Relaxed structures from a DFT study of Cu substituting for Ni at the coincidence interface of NiAl(110) with O-terminated α-quartz SiO2(0001)

They can include metastable forms and reference structures, such as a clean host or a free molecule. Learned potentials proposed many of the starting structures, and made any amorphous part.

A periodic cell (Al92CuNi91O96Si40), relaxed in r2SCAN with the first 54 atoms held:
320
Lattice="8.5906 0 0 0 20.2483 0 -0.2055 -1.1179 22.9978" pbc="T T T"
Al 0.323 1.729 0.011
Al 5.979 9.548 0.025
Al 0.394 13.598 -0.001
Ni 4.376 11.595 0.145
Ni 4.623 15.631 0.084
Ni 7.573 15.771 0.084
Al 6.074 5.73 0.183
Ni 1.766 19.882 0.2
Ni 4.412 19.917 0.238
Ni 7.407 20.069 0.189
Ni 7.306 3.6 0.286
Ni 2.131 4.267 0.263
Ni 1.568 7.398 0.301
Ni 7.726 11.599 0.334
Ni 4.506 3.777 0.377
Ni 7.671 7.635 0.387
Ni 3.167 9.546 0.438
Ni 1.755 11.624 0.533
O 2.204 10.683 20.132
Si 1.721 12.199 20.113
Si 6.151 -0.818 20.418
Si 1.805 7.101 20.401
Si 5.924 9.851 20.381
Si 6.051 14.707 20.443
Si 1.688 17.089 20.406
Si 5.831 4.633 20.533
Si 1.35 2.234 20.606
O 5.475 0.411 21.19
O 1.165 8.38 21.202
O 6.087 8.532 21.294
O 2.344 15.921 21.348
O 1.01 3.581 21.419
O 5.422 11.062 21.354
O 6.557 13.489 21.383
O 5.229 15.69 21.448
O 6.41 18.176 21.432
O 2.326 6.003 21.451
Al 2.36 9.73 21.535
O 0.728 17.831 21.503
O 6.87 3.853 21.569
O 1.46 12.817 21.64
O 1.416 0.973 21.668
O 4.889 5.296 21.715
Al -0.101 4.444 22.546
Al 3.287 5 22.596
Al 5.874 12.322 22.563
Al 5.809 16.915 22.613
Al 5.644 0.659 22.918
Al 0.334 8.46 22.94
Al 3.006 16.685 22.894
Al 0.069 16.781 22.876
Al 2.833 0.674 22.972
Al 2.891 12.56 22.989
Ni 1.487 14.754 22.977
Ni 4.699 13.733 1.824
Ni 4.661 17.792 1.838
Ni 7.374 17.813 1.771
Ni 7.426 13.738 1.92
Al 3.174 15.746 1.942
Ni 1.737 17.771 1.906
Ni 7.423 1.651 2.009
Al 0.363 3.655 2.038
Al 0.328 15.737 1.969
Al 6.058 15.761 1.977
Al 0.268 19.822 2.047
Ni 1.72 1.558 2.064
Ni 4.566 1.61 2.076
Ni 4.496 5.672 2.069
Ni 7.556 5.652 2.069
Al 6.009 7.649 2.084
Al 3.198 7.735 2.055
Ni 7.481 9.663 2.057
Al 6.046 11.711 2.066
Ni 1.757 13.707 2.098
Al 3.125 19.814 2.123
Al 6.003 19.864 2.062
Al 6.001 3.661 2.205
Ni 1.766 5.702 2.186
Ni 4.722 9.708 2.189
Al 3.269 11.69 2.249
Al 3.114 3.594 2.254
Al 0.372 7.698 2.267
Ni 1.69 9.723 2.309
Al 0.283 11.719 2.317
Al 0.268 17.77 3.921
Al 3.187 17.773 3.943
Al 6.031 13.75 4.046
Ni 1.752 15.75 3.955
Ni 4.621 15.773 3.982
Ni 7.454 15.754 4.002
Al 6.038 17.791 3.965
Al 0.281 1.594 4.091
Al 3.139 1.582 4.136
Al 6.034 1.597 4.113
Ni 7.495 3.62 4.119
Al 6.035 5.637 4.105
Ni 7.443 7.649 4.107
Ni 4.606 7.653 4.079
Al 3.22 13.748 4.079
Al 0.296 13.752 4.11
Ni 1.686 19.809 4.076
Ni 4.6 19.805 4.065
Ni 7.457 19.813 4.068
Ni 1.682 3.615 4.192
Ni 4.588 3.613 4.172
Al 0.32 5.646 4.151
Al 3.158 5.644 4.173
Ni 1.797 7.686 4.169
Al 0.287 9.702 4.214
Al 3.213 9.697 4.196
Al 6.067 9.688 4.16
Ni 1.775 11.717 4.237
Ni 4.665 11.714 4.214
Ni 7.422 11.746 4.217
Ni 1.722 17.797 5.887
Al 0.356 15.751 6.042
Al 3.139 15.76 6.035
Al 6.032 15.763 6.049
Ni 4.573 17.801 6.005
Ni 7.487 17.764 5.986
Ni 4.594 1.615 6.14
Ni 4.62 5.608 6.142
Ni 7.483 5.647 6.14
Al 6.03 7.653 6.128
Ni 1.769 13.717 6.149
Al 0.292 19.81 6.114
Al 3.137 19.825 6.083
Al 6.032 19.815 6.082
Ni 1.682 1.579 6.174
Ni 7.489 1.588 6.174
Al 0.305 3.63 6.231
Al 3.118 3.617 6.182
Al 6.067 3.605 6.18
Ni 1.708 5.666 6.206
Al 0.309 7.681 6.162
Al 3.198 7.666 6.152
Ni 1.748 9.721 6.212
Ni 4.633 9.687 6.214
Ni 7.464 9.696 6.175
Al 0.296 11.726 6.24
Al 3.209 11.72 6.217
Al 6.053 11.743 6.241
Ni 4.613 13.749 6.155
Ni 7.464 13.754 6.17
Ni 4.486 15.797 8.032
Ni 7.591 15.767 8.026
Al 0.356 17.78 7.956
Al 3.08 17.803 7.96
Al 6.033 17.766 7.972
Al 6.035 1.539 8.132
Al 3.146 1.59 8.113
Al 3.174 5.646 8.135
Al 6.075 5.628 8.113
Ni 1.798 7.686 8.125
Ni 7.427 7.679 8.124
Ni 4.551 19.792 8.062
Ni 7.466 19.8 8.137
Al 0.285 1.588 8.24
Ni 4.539 3.606 8.153
Al 0.267 5.701 8.243
Ni 4.605 7.66 8.152
Al 0.29 9.693 8.197
Al 3.193 9.687 8.192
Al 6.074 9.702 8.162
Al 0.365 13.733 8.154
Al 3.217 13.729 8.198
Al 5.964 13.837 8.237
Ni 1.719 19.843 8.226
Ni 7.544 3.617 8.276
Ni 1.796 11.73 8.26
Ni 4.636 11.71 8.264
Ni 1.78 15.711 8.286
Ni 1.719 3.657 8.374
Ni 7.4 11.776 8.35
Ni 6.078 15.841 9.847
Ni 4.543 17.749 9.767
Ni 7.482 17.826 9.797
Ni 7.496 13.815 9.944
Ni 4.585 1.556 9.995
Ni 4.649 5.699 9.97
Ni 0.312 7.645 10.047
Ni 4.696 9.675 10.018
Ni 1.678 17.81 9.959
Ni 1.832 1.57 10.06
Ni 7.339 1.611 10.122
Al 5.97 3.597 10.08
Ni 7.365 5.606 10.149
Cu 1.788 5.694 10.133
Ni 7.45 9.615 10.092
Ni 1.716 9.725 10.05
Ni 1.792 13.66 10.106
Al 6.074 7.676 10.221
Ni 5.924 19.71 10.183
Al 0.125 -0.389 10.349
Al 3.259 11.628 10.347
Al 0.304 11.759 10.329
Al 0.244 15.86 10.321
Al 3.295 -0.509 10.437
Al 3.186 7.744 10.426
Al 3.287 15.813 10.355
Al 3.272 3.599 10.489
Al 0.34 3.521 10.594
Al 6.047 11.748 10.575
O 4.568 12.358 11.627
O 7.632 11.322 11.707
O 3.153 14.546 11.658
Al 6.008 17.514 11.662
O 0.196 15.342 12.028
Al 5.539 0.878 12.105
Al 0.945 8.07 12.186
Al 1.363 18.368 12.184
O 0.316 -0.423 12.32
O 3.609 4.123 12.25
O 0.637 4.201 12.259
Al 5.266 5.402 12.279
O 7.072 5.612 12.292
O 2.77 7.978 12.298
O 2.915 19.206 12.543
O 7.099 1.442 12.678
Si 3.945 13.519 12.655
O 4.616 17.172 12.692
O 7.235 17.382 12.895
O 0.463 9.443 13.105
O 4.442 1.716 13.16
Si 8.355 5.194 13.159
O 4.981 6.849 13.164
Si 8.147 10.746 13.186
Si 8.21 16.185 13.242
Si 8.28 0.653 13.396
Si 4.028 18.432 13.44
Si 4.002 3.177 13.513
Si 3.825 7.837 13.55
O 5.132 14.283 13.476
O 0.633 6.602 13.685
O 2.961 12.723 13.707
O 0.993 17.239 13.684
O 5.245 19.518 13.729
O 0.404 11.975 13.832
O 0.797 1.694 13.936
O 5.289 4.19 13.927
O 4.42 9.274 14.002
O 6.805 10.417 14
O 7.563 15.189 14.353
O 7.8 4.575 14.57
O 7.665 -0.177 14.667
O 2.925 3.098 14.711
Si 1.765 12.185 14.692
O 2.984 7.185 14.77
Si 6.087 14.597 14.765
O 3.3 17.937 14.805
Si 5.712 9.663 14.895
Si 6.164 -0.587 15.099
Si 1.823 17.389 15.137
Si 1.731 2.101 15.184
Si 6.323 4.402 15.204
Si 1.451 6.94 15.154
O 2.038 10.774 15.462
O 6.244 13.195 15.545
O 6.302 8.321 15.593
O 1.73 15.912 15.694
O 2.224 0.701 15.82
O 0.939 8.314 15.838
O 1.521 13.302 15.834
O 5.439 15.692 15.776
O 6.128 18.258 15.855
O 5.469 0.563 15.982
O 5.861 5.712 16.01
O 5.286 10.723 16.025
O 6.221 3.09 16.108
O 1.393 5.655 16.112
O 1.154 18.485 16.096
O 0.975 2.978 16.317
Si 1.544 9.667 16.554
Si 6.063 7.168 16.698
Si 5.728 12.137 16.656
Si 1.575 14.655 16.695
Si 5.75 16.959 16.741
Si 1.711 -0.429 16.857
Si 5.676 1.826 16.956
Si 1.236 4.37 17.095
O 2.829 9.258 17.438
O 4.395 12.66 17.39
O 0.361 10.261 17.486
O 0.199 14.784 17.534
O 4.256 2.209 17.627
O 7.39 7.066 17.625
O 4.762 7.494 17.588
O 2.876 14.741 17.642
O 4.401 17.216 17.605
O 0.464 0.129 17.691
O 6.929 11.945 17.699
O 7.051 16.727 17.675
O 2.984 -0.804 17.758
O 2.578 4.227 18.022
O -0.117 4.637 17.952
O 6.76 1.444 18.067
Si 3.865 8.541 18.441
Si 3.842 13.736 18.448
Si 8.053 11.139 18.514
Si 8.142 15.895 18.524
Si 3.871 18.392 18.597
Si 3.602 3.176 18.743
Si 7.952 5.988 18.687
Si 8.039 0.765 18.76
O 0.805 16.751 19.088
O 4.819 9.598 19.198
O 0.374 12.283 19.232
O 5.11 14.42 19.159
O 5.21 19.065 19.156
O 0.65 6.566 19.433
O 0.181 1.962 19.546
O 4.847 3.885 19.506
O 3.05 7.684 19.553
O 7.331 10.214 19.628
O 2.932 13.097 19.59
O 6.74 5.652 19.698
O 7.589 -0.396 19.779
O 2.766 2.323 19.829
O 7.419 15.314 19.833
O 2.961 17.908 19.834

A periodic cell (Al92CuNi91O96Si40), relaxed in r2SCAN with the first 54 atoms held:
320
Lattice="8.5906 0 0 0 20.2483 0 -0.2055 -1.1179 22.9978" pbc="T T T"
Al 0.323 1.729 0.011
Al 5.979 9.548 0.025
Al 0.394 13.598 -0.001
Ni 4.376 11.595 0.145
Ni 4.623 15.631 0.084
Ni 7.573 15.771 0.084
Al 6.074 5.73 0.183
Ni 1.766 19.882 0.2
Ni 4.412 19.917 0.238
Ni 7.407 20.069 0.189
Ni 7.306 3.6 0.286
Ni 2.131 4.267 0.263
Ni 1.568 7.398 0.301
Ni 7.726 11.599 0.334
Ni 4.506 3.777 0.377
Ni 7.671 7.635 0.387
Ni 3.167 9.546 0.438
Ni 1.755 11.624 0.533
O 2.204 10.683 20.132
Si 1.721 12.199 20.113
Si 6.151 -0.818 20.418
Si 1.805 7.101 20.401
Si 5.924 9.851 20.381
Si 6.051 14.707 20.443
Si 1.688 17.089 20.406
Si 5.831 4.633 20.533
Si 1.35 2.234 20.606
O 5.475 0.411 21.19
O 1.165 8.38 21.202
O 6.087 8.532 21.294
O 2.344 15.921 21.348
O 1.01 3.581 21.419
O 5.422 11.062 21.354
O 6.557 13.489 21.383
O 5.229 15.69 21.448
O 6.41 18.176 21.432
O 2.326 6.003 21.451
Al 2.36 9.73 21.535
O 0.728 17.831 21.503
O 6.87 3.853 21.569
O 1.46 12.817 21.64
O 1.416 0.973 21.668
O 4.889 5.296 21.715
Al -0.101 4.444 22.546
Al 3.287 5 22.596
Al 5.874 12.322 22.563
Al 5.809 16.915 22.613
Al 5.644 0.659 22.918
Al 0.334 8.46 22.94
Al 3.006 16.685 22.894
Al 0.069 16.781 22.876
Al 2.833 0.674 22.972
Al 2.891 12.56 22.989
Ni 1.487 14.754 22.977
Ni 4.699 13.732 1.824
Ni 4.661 17.79 1.837
Ni 7.374 17.812 1.771
Ni 7.426 13.736 1.919
Al 3.174 15.743 1.939
Ni 1.737 17.768 1.901
Ni 7.425 1.648 2.01
Al 0.363 3.653 2.036
Al 0.328 15.734 1.966
Al 6.058 15.759 1.975
Al 0.27 19.821 2.048
Ni 1.72 1.558 2.069
Ni 4.567 1.607 2.078
Ni 4.498 5.671 2.067
Ni 7.556 5.65 2.066
Al 6.01 7.647 2.084
Al 3.2 7.733 2.054
Ni 7.481 9.661 2.058
Al 6.046 11.708 2.067
Ni 1.757 13.706 2.098
Al 3.123 19.814 2.124
Al 6.003 19.862 2.063
Al 6.002 3.658 2.204
Ni 1.768 5.701 2.182
Ni 4.723 9.706 2.191
Al 3.27 11.685 2.249
Al 3.116 3.591 2.253
Al 0.372 7.697 2.266
Ni 1.691 9.717 2.312
Al 0.284 11.715 2.318
Al 0.271 17.765 3.912
Al 3.186 17.767 3.936
Al 6.032 13.744 4.044
Ni 1.752 15.742 3.953
Ni 7.457 15.749 3.998
Ni 4.621 15.766 3.975
Al 6.038 17.786 3.963
Al 0.283 1.589 4.102
Al 3.137 1.578 4.145
Al 6.039 1.59 4.108
Ni 7.496 3.615 4.116
Al 0.317 5.641 4.141
Al 6.035 5.631 4.109
Ni 4.611 7.649 4.08
Ni 7.443 7.644 4.106
Al 0.296 13.745 4.11
Al 3.22 13.74 4.077
Ni 1.687 19.804 4.081
Ni 4.595 19.801 4.067
Ni 7.463 19.805 4.069
Ni 1.682 3.612 4.183
Ni 4.592 3.606 4.17
Al 3.166 5.639 4.165
Ni 1.8 7.678 4.168
Al 0.287 9.696 4.216
Al 3.215 9.691 4.198
Al 6.069 9.684 4.161
Ni 1.776 11.711 4.237
Ni 4.665 11.708 4.216
Ni 7.423 11.74 4.218
Ni 1.722 17.775 5.875
Al 0.356 15.739 6.043
Al 3.139 15.75 6.032
Al 6.034 15.754 6.038
Ni 4.557 17.792 5.994
Ni 7.505 17.753 5.973
Ni 4.622 1.601 6.131
Ni 7.493 5.64 6.14
Al 6.034 7.643 6.131
Ni 1.771 13.708 6.147
Al 0.302 19.803 6.126
Al 3.129 19.818 6.093
Al 6.032 19.802 6.076
Ni 1.672 1.581 6.205
Ni 7.474 1.571 6.18
Al 0.301 3.621 6.224
Al 3.124 3.607 6.171
Al 6.071 3.597 6.182
Ni 4.612 5.6 6.151
Ni 1.714 5.667 6.172
Al 0.31 7.675 6.158
Al 3.202 7.659 6.153
Ni 1.749 9.707 6.218
Ni 4.637 9.677 6.218
Ni 7.464 9.687 6.181
Al 0.298 11.717 6.24
Al 3.209 11.71 6.217
Al 6.053 11.733 6.242
Ni 4.614 13.741 6.151
Ni 7.464 13.744 6.171
Al 6.032 17.755 7.928
Ni 4.494 15.787 8.021
Ni 7.584 15.759 8.023
Al 0.358 17.777 7.961
Al 3.08 17.799 7.965
Al 3.175 1.572 8.081
Ni 4.541 3.594 8.149
Al 3.164 5.632 8.137
Al 6.084 5.619 8.105
Ni 1.793 7.678 8.128
Ni 7.441 7.669 8.129
Ni 4.555 19.781 8.063
Ni 7.457 19.783 8.126
Al 6.039 1.524 8.174
Al 0.263 1.569 8.247
Al 0.285 5.681 8.23
Ni 4.609 7.654 8.152
Al 0.292 9.688 8.2
Al 3.192 9.677 8.191
Al 6.073 9.695 8.171
Al 0.368 13.727 8.151
Al 3.219 13.723 8.196
Al 5.966 13.821 8.233
Ni 1.727 -0.392 8.303
Ni 1.728 3.605 8.325
Ni 7.548 3.603 8.284
Ni 1.799 11.723 8.26
Ni 4.633 11.699 8.264
Ni 7.403 11.767 8.347
Ni 1.782 15.708 8.282
Ni 4.594 17.726 9.749
Ni 7.428 17.787 9.777
Ni 7.502 13.801 9.941
Ni 6.071 15.795 9.855
Ni 4.533 1.585 10.005
Ni 1.788 5.668 10.02
Ni 4.672 5.72 9.964
Ni 4.676 9.655 10.022
Ni 1.679 17.799 9.959
Cu 1.874 1.581 10.137
Al 5.966 3.609 10.079
Ni 7.38 5.625 10.141
Ni 0.33 7.641 10.059
Ni 7.455 9.613 10.093
Ni 1.721 9.716 10.054
Ni 1.795 13.653 10.105
Ni 7.383 1.651 10.167
Al 6.082 7.685 10.226
Ni 5.929 19.726 10.178
Al 0.049 -0.455 10.344
Al 3.259 11.624 10.347
Al 0.307 11.754 10.327
Al 3.29 15.814 10.349
Al 0.245 15.854 10.319
Al 3.141 7.689 10.421
Al 3.275 3.734 10.503
Al 3.36 19.677 10.464
Al 0.356 3.659 10.588
Al 6.046 11.738 10.569
O 4.572 12.353 11.625
O 7.635 11.31 11.702
O 3.157 14.543 11.651
Al 6.001 17.486 11.666
O 0.2 15.343 12.028
Al 5.548 0.912 12.077
Al 0.941 8.045 12.207
Al 1.374 18.359 12.172
O 0.329 -0.428 12.303
O 0.639 4.188 12.307
O 3.634 4.157 12.284
Al 5.269 5.406 12.287
O 7.075 5.605 12.304
O 2.768 7.967 12.297
O 2.937 19.206 12.506
O 7.135 1.453 12.614
Si 3.95 13.518 12.649
O 4.618 17.165 12.714
O 7.236 17.381 12.894
O 0.466 9.436 13.102
O 4.483 1.738 13.171
Si 8.354 5.194 13.181
O 4.991 6.86 13.162
Si 8.152 10.74 13.183
Si 8.213 16.186 13.24
Si 8.292 0.66 13.37
Si 4.035 18.44 13.438
Si 4.022 3.191 13.533
Si 3.828 7.842 13.545
O 5.136 14.283 13.472
O 0.634 6.612 13.692
O 2.965 12.724 13.702
O 0.995 17.246 13.681
O 5.244 19.526 13.73
O 0.408 11.972 13.825
O 0.812 1.69 13.924
O 5.302 4.2 13.958
O 4.42 9.281 13.996
O 6.81 10.415 13.999
O 7.567 15.19 14.352
O 7.657 -0.153 14.641
O 7.805 4.598 14.603
O 2.935 3.092 14.718
Si 1.767 12.189 14.686
O 2.991 7.194 14.771
Si 6.088 14.602 14.762
O 3.285 17.972 14.8
Si 5.712 9.667 14.893
Si 6.165 -0.576 15.092
Si 1.819 17.399 15.137
Si 1.734 2.101 15.181
Si 6.33 4.412 15.234
Si 1.46 6.948 15.159
O 2.039 10.781 15.463
O 6.243 13.204 15.549
O 6.298 8.325 15.595
O 1.742 15.921 15.692
O 2.219 0.7 15.82
O 0.944 8.319 15.842
O 1.521 13.312 15.824
O 5.442 15.705 15.766
O 6.142 18.269 15.851
O 5.476 0.571 15.982
O 5.857 5.717 16.038
O 5.287 10.729 16.02
O 6.234 3.096 16.132
O 1.406 5.66 16.113
O 1.142 18.488 16.099
O 0.973 2.982 16.308
Si 1.545 9.676 16.555
Si 6.063 7.181 16.709
Si 5.727 12.142 16.656
Si 1.578 14.661 16.689
Si 5.755 16.969 16.734
Si 1.704 -0.427 16.858
Si 5.677 1.828 16.965
Si 1.236 4.373 17.091
O 2.827 9.27 17.443
O 4.392 12.661 17.389
O 0.358 10.268 17.483
O 0.201 14.792 17.526
O 4.252 2.21 17.627
O 7.391 7.082 17.635
O 4.76 7.506 17.593
O 2.876 14.743 17.64
O 4.403 17.228 17.593
O 0.455 0.135 17.688
O 6.925 11.949 17.701
O 7.05 16.73 17.674
O 2.976 -0.802 17.761
O -0.121 4.645 17.94
O 2.573 4.225 18.024
O 6.749 1.439 18.084
Si 3.861 8.55 18.445
Si 3.841 13.737 18.447
Si 8.051 11.142 18.515
Si 8.142 15.897 18.521
Si 3.87 18.394 18.595
Si 3.599 3.176 18.744
Si 7.951 5.992 18.686
Si 8.036 0.765 18.765
O 0.803 16.753 19.088
O 4.816 9.606 19.202
O 0.372 12.284 19.233
O 5.108 14.421 19.16
O 5.21 19.067 19.155
O 0.652 6.562 19.433
O 0.18 1.963 19.546
O 4.846 3.886 19.506
O 3.048 7.689 19.554
O 7.33 10.214 19.626
O 2.929 13.098 19.588
O 6.74 5.65 19.695
O 7.592 -0.399 19.782
O 2.766 2.322 19.83
O 7.418 15.312 19.828
O 2.963 17.903 19.831

A periodic cell (Al92CuNi91O96Si40), relaxed in r2SCAN with the first 54 atoms held:
320
Lattice="8.5906 0 0 0 20.2483 0 -0.2055 -1.1179 22.9978" pbc="T T T"
Al 0.323 1.729 0.011
Al 5.979 9.548 0.025
Al 0.394 13.598 -0.001
Ni 4.376 11.595 0.145
Ni 4.623 15.631 0.084
Ni 7.573 15.771 0.084
Al 6.074 5.73 0.183
Ni 1.766 19.882 0.2
Ni 4.412 19.917 0.238
Ni 7.407 20.069 0.189
Ni 7.306 3.6 0.286
Ni 2.131 4.267 0.263
Ni 1.568 7.398 0.301
Ni 7.726 11.599 0.334
Ni 4.506 3.777 0.377
Ni 7.671 7.635 0.387
Ni 3.167 9.546 0.438
Ni 1.755 11.624 0.533
O 2.204 10.683 20.132
Si 1.721 12.199 20.113
Si 6.151 -0.818 20.418
Si 1.805 7.101 20.401
Si 5.924 9.851 20.381
Si 6.051 14.707 20.443
Si 1.688 17.089 20.406
Si 5.831 4.633 20.533
Si 1.35 2.234 20.606
O 5.475 0.411 21.19
O 1.165 8.38 21.202
O 6.087 8.532 21.294
O 2.344 15.921 21.348
O 1.01 3.581 21.419
O 5.422 11.062 21.354
O 6.557 13.489 21.383
O 5.229 15.69 21.448
O 6.41 18.176 21.432
O 2.326 6.003 21.451
Al 2.36 9.73 21.535
O 0.728 17.831 21.503
O 6.87 3.853 21.569
O 1.46 12.817 21.64
O 1.416 0.973 21.668
O 4.889 5.296 21.715
Al -0.101 4.444 22.546
Al 3.287 5 22.596
Al 5.874 12.322 22.563
Al 5.809 16.915 22.613
Al 5.644 0.659 22.918
Al 0.334 8.46 22.94
Al 3.006 16.685 22.894
Al 0.069 16.781 22.876
Al 2.833 0.674 22.972
Al 2.891 12.56 22.989
Ni 1.487 14.754 22.977
Ni 4.699 13.733 1.823
Ni 4.661 17.79 1.838
Ni 7.374 17.813 1.77
Ni 7.427 13.736 1.925
Al 3.175 15.746 1.942
Ni 1.737 17.769 1.904
Ni 7.424 1.651 2.012
Al 0.363 3.655 2.034
Al 3.201 7.735 2.048
Al 0.328 15.736 1.969
Al 6.058 15.76 1.977
Al 0.268 19.822 2.047
Ni 1.721 1.558 2.066
Ni 4.567 1.608 2.077
Ni 4.496 5.672 2.065
Ni 7.557 5.653 2.066
Al 6.01 7.649 2.083
Ni 7.48 9.662 2.059
Al 6.046 11.711 2.067
Ni 1.757 13.707 2.098
Al 3.125 19.813 2.124
Al 6.003 19.863 2.062
Al 6.002 3.659 2.203
Ni 1.769 5.702 2.182
Ni 4.723 9.709 2.19
Al 3.269 11.689 2.249
Al 3.116 3.591 2.252
Al 0.372 7.699 2.266
Ni 1.692 9.722 2.31
Al 0.285 11.717 2.317
Al 0.27 17.768 3.918
Al 3.187 17.772 3.942
Al 6.031 13.749 4.047
Ni 1.752 15.748 3.956
Ni 4.622 15.771 3.982
Ni 7.456 15.752 4.002
Al 6.038 17.788 3.963
Al 0.281 1.591 4.096
Al 3.141 1.58 4.138
Al 6.036 1.593 4.113
Ni 7.495 3.619 4.116
Al 0.319 5.643 4.142
Al 6.034 5.634 4.106
Ni 7.442 7.647 4.109
Ni 4.603 7.65 4.069
Al 3.22 13.746 4.078
Al 0.298 13.75 4.111
Ni 1.686 19.808 4.077
Ni 4.601 19.803 4.066
Ni 7.458 19.809 4.068
Ni 1.682 3.612 4.18
Ni 4.593 3.609 4.17
Al 3.165 5.639 4.167
Ni 1.81 7.681 4.157
Al 0.289 9.701 4.214
Al 3.216 9.696 4.198
Al 6.067 9.688 4.161
Ni 1.777 11.716 4.239
Ni 4.665 11.712 4.216
Ni 7.423 11.744 4.218
Ni 1.721 17.794 5.886
Al 0.357 15.748 6.043
Al 3.139 15.759 6.035
Al 6.034 15.76 6.048
Ni 4.573 17.798 6.003
Ni 7.491 17.758 5.98
Ni 4.607 1.605 6.143
Ni 7.489 5.642 6.142
Al 6.02 7.648 6.112
Al 0.328 7.679 6.135
Ni 1.77 13.718 6.148
Al 0.293 19.809 6.115
Al 3.136 19.822 6.082
Al 6.035 19.809 6.083
Ni 1.681 1.582 6.185
Ni 7.481 1.581 6.185
Al 0.303 3.622 6.216
Al 3.124 3.609 6.169
Al 6.067 3.597 6.178
Ni 4.614 5.604 6.153
Ni 1.713 5.662 6.182
Al 3.201 7.662 6.154
Ni 1.75 9.713 6.217
Ni 4.637 9.683 6.221
Ni 7.464 9.698 6.179
Al 0.299 11.726 6.241
Al 3.209 11.717 6.218
Al 6.051 11.743 6.243
Ni 4.613 13.75 6.152
Ni 7.465 13.75 6.174
Ni 4.489 15.797 8.03
Ni 7.591 15.765 8.028
Al 0.356 17.776 7.957
Al 3.082 17.798 7.96
Al 6.036 17.763 7.966
Al 3.152 1.571 8.109
Ni 4.535 3.59 8.146
Al 3.163 5.639 8.142
Al 6.069 5.595 8.113
Ni 1.791 7.683 8.126
Cu 7.443 7.674 8.147
Ni 4.551 19.785 8.059
Ni 7.47 19.793 8.137
Al 6.041 1.526 8.162
Al 0.285 1.579 8.244
Al 0.299 5.658 8.244
Ni 4.615 7.655 8.154
Al 0.305 9.724 8.202
Al 3.192 9.679 8.197
Al 6.058 9.728 8.178
Al 0.367 13.732 8.157
Al 3.218 13.735 8.198
Al 5.963 13.835 8.239
Ni 1.72 19.836 8.229
Ni 1.733 3.615 8.303
Ni 7.545 3.603 8.27
Ni 1.808 11.737 8.265
Ni 4.624 11.714 8.267
Ni 1.781 15.711 8.289
Ni 7.397 11.778 8.354
Ni 6.078 15.841 9.849
Ni 4.553 17.756 9.765
Ni 7.475 17.831 9.797
Ni 7.498 13.816 9.945
Ni 4.558 1.579 10.003
Ni 1.797 5.644 10.034
Ni 4.661 5.7 9.97
Ni 4.675 9.647 10.031
Ni 1.681 17.811 9.957
Ni 1.836 1.584 10.062
Al 5.965 3.599 10.078
Ni 0.334 7.624 10.06
Ni 7.454 9.595 10.091
Ni 1.718 9.715 10.06
Ni 1.796 13.655 10.11
Ni 7.379 1.646 10.151
Ni 7.382 5.591 10.152
Ni 5.923 19.727 10.175
Al 0.13 -0.388 10.345
Al 6.064 7.666 10.271
Al 0.303 11.754 10.33
Al 0.244 15.865 10.318
Al 3.299 -0.504 10.44
Al 3.129 7.68 10.42
Al 3.259 11.62 10.354
Al 3.291 15.818 10.355
Al 3.251 3.664 10.505
Al 0.397 3.59 10.608
Al 6.047 11.727 10.577
O 4.572 12.352 11.628
O 7.63 11.337 11.713
O 3.158 14.543 11.652
Al 6.006 17.512 11.663
O 0.194 15.342 12.023
Al 5.538 0.892 12.092
Al 0.926 8.052 12.209
Al 1.365 18.365 12.18
O 0.32 -0.426 12.316
O 3.638 4.138 12.276
O 0.649 4.192 12.309
Al 5.259 5.386 12.293
O 7.065 5.581 12.31
O 2.754 7.964 12.298
O 2.915 19.207 12.541
O 7.117 1.447 12.634
Si 3.948 13.516 12.652
O 4.613 17.172 12.692
O 7.233 17.38 12.896
O 0.459 9.447 13.102
O 4.465 1.723 13.175
Si 8.351 5.187 13.183
O 4.981 6.853 13.151
Si 8.144 10.75 13.188
Si 8.21 16.183 13.239
Si 8.282 0.658 13.382
Si 4.026 18.433 13.44
Si 4.015 3.179 13.535
Si 3.819 7.835 13.542
O 5.133 14.282 13.474
O 0.622 6.611 13.696
O 2.961 12.723 13.703
O 0.993 17.236 13.681
O 5.241 19.517 13.731
O 0.403 11.977 13.838
O 0.797 1.695 13.934
O 5.295 4.19 13.96
O 4.416 9.272 13.995
O 6.801 10.417 13.999
O 7.565 15.185 14.35
O 7.803 4.587 14.605
O 7.653 -0.16 14.653
O 2.926 3.092 14.719
Si 1.767 12.187 14.692
O 2.986 7.183 14.768
Si 6.087 14.597 14.764
O 3.297 17.938 14.805
Si 5.706 9.663 14.892
Si 6.16 -0.582 15.097
Si 1.82 17.388 15.136
Si 1.728 2.1 15.185
Si 6.327 4.405 15.234
Si 1.454 6.942 15.16
O 2.041 10.775 15.462
O 6.242 13.196 15.546
O 6.297 8.321 15.592
O 1.728 15.913 15.695
O 2.219 0.699 15.821
O 0.944 8.316 15.842
O 1.526 13.303 15.835
O 5.442 15.697 15.771
O 6.136 18.263 15.856
O 5.467 0.565 15.984
O 5.856 5.714 16.034
O 5.281 10.724 16.021
O 6.229 3.091 16.134
O 1.401 5.656 16.116
O 1.148 18.485 16.091
O 0.972 2.977 16.318
Si 1.546 9.672 16.555
Si 6.062 7.176 16.706
Si 5.725 12.137 16.655
Si 1.576 14.655 16.695
Si 5.754 16.962 16.738
Si 1.707 -0.432 16.856
Si 5.675 1.822 16.967
Si 1.234 4.37 17.096
O 2.828 9.266 17.443
O 4.392 12.66 17.389
O 0.36 10.266 17.484
O 0.201 14.783 17.536
O 4.252 2.205 17.632
O 7.391 7.078 17.632
O 4.761 7.502 17.594
O 2.878 14.744 17.642
O 4.405 17.218 17.602
O 0.46 0.125 17.691
O 6.925 11.943 17.699
O 7.054 16.726 17.673
O 2.981 -0.808 17.756
O -0.12 4.642 17.948
O 2.574 4.224 18.026
O 6.752 1.433 18.08
Si 3.863 8.547 18.445
Si 3.842 13.737 18.447
Si 8.051 11.14 18.514
Si 8.143 15.894 18.524
Si 3.872 18.391 18.596
Si 3.6 3.175 18.746
Si 7.95 5.992 18.687
Si 8.04 0.761 18.765
O 0.805 16.751 19.088
O 4.817 9.604 19.201
O 0.372 12.283 19.233
O 5.11 14.419 19.159
O 5.21 19.067 19.155
O 0.651 6.565 19.433
O 0.183 1.96 19.544
O 4.847 3.885 19.506
O 3.049 7.688 19.555
O 7.331 10.213 19.627
O 2.93 13.098 19.589
O 6.74 5.653 19.697
O 7.593 -0.4 19.785
O 2.768 2.322 19.834
O 7.418 15.315 19.833
O 2.963 17.905 19.833
